Relaxed surfaces of Ga2Te5 (C2/m)

Miller indices refer to the conventional cell with roughly a = 13.4 Å, b = 4.2 Å, c = 9.9 Å, beta = 126.4°. A slab's termination, or an adsorbate's site, needn't be the most stable one. Unless it was free, the lattice is the bulk crystal's, which may come from another functional.

A (20-1) slab (4 Ga and 10 Te atoms), relaxed in r2SCAN+rVV10:
14
Lattice="4.1721 0 0 2.086 8.079 0 0 0 24.9717" pbc="T T F"
Te 4.172 1.46 7.122
Te 2.086 5.414 7.531
Ga 4.172 3.831 8.097
Te 2.086 0.667 9.151
Ga 2.086 5.588 10.21
Te 4.172 4.001 10.781
Te 2.086 7.963 11.185
Te 2.086 2.127 13.787
Te 4.172 6.089 14.191
Ga 2.086 4.502 14.762
Te 4.172 1.344 15.82
Ga 4.172 6.259 16.875
Te 2.086 4.676 17.441
Te 2.086 0.551 17.85

A (10-1) slab (12 Ga and 30 Te atoms), relaxed in r2SCAN+rVV10:
42
Lattice="8.3442 0 0 0 10.9887 0 0 0 28.9241" pbc="T T F"
Te 0.008 0.154 7.618
Te 2.091 7.369 7.873
Te 6.256 7.365 7.869
Te 2.177 0.599 9.223
Te 6.167 0.596 9.198
Ga 4.174 6.449 9.279
Ga 0 6.458 9.28
Te -0.001 3.97 9.903
Te 4.174 3.968 9.91
Ga 2.125 9.12 9.912
Ga 6.22 9.121 9.904
Te 8.343 8.238 11.295
Te 4.175 8.163 11.35
Te 2.08 4.547 12.003
Te 6.266 4.55 12.009
Te 4.179 0.91 12.734
Te 8.337 0.935 12.738
Ga 2.073 0.005 14.143
Te 0.003 5.154 14.101
Te 4.171 5.155 14.095
Ga 6.271 0 14.155
Ga 0.013 2.675 14.781
Ga 4.159 2.68 14.769
Te 2.083 8.514 14.823
Te 6.259 8.514 14.829
Te 2.093 1.745 16.186
Te 6.251 1.77 16.19
Te 0.006 9.121 16.921
Te 4.165 9.119 16.915
Te 2.088 5.43 17.629
Te 6.255 5.506 17.574
Ga 4.21 4.548 19.021
Ga 8.305 4.549 19.012
Te 2.087 9.698 19.021
Te 6.256 9.701 19.014
Ga 2.086 7.21 19.644
Ga 6.256 7.22 19.645
Te 4.263 2.084 19.726
Te 8.254 2.08 19.702
Te 4.174 6.303 21.055
Te 8.339 6.299 21.051
Te 2.078 2.525 21.306
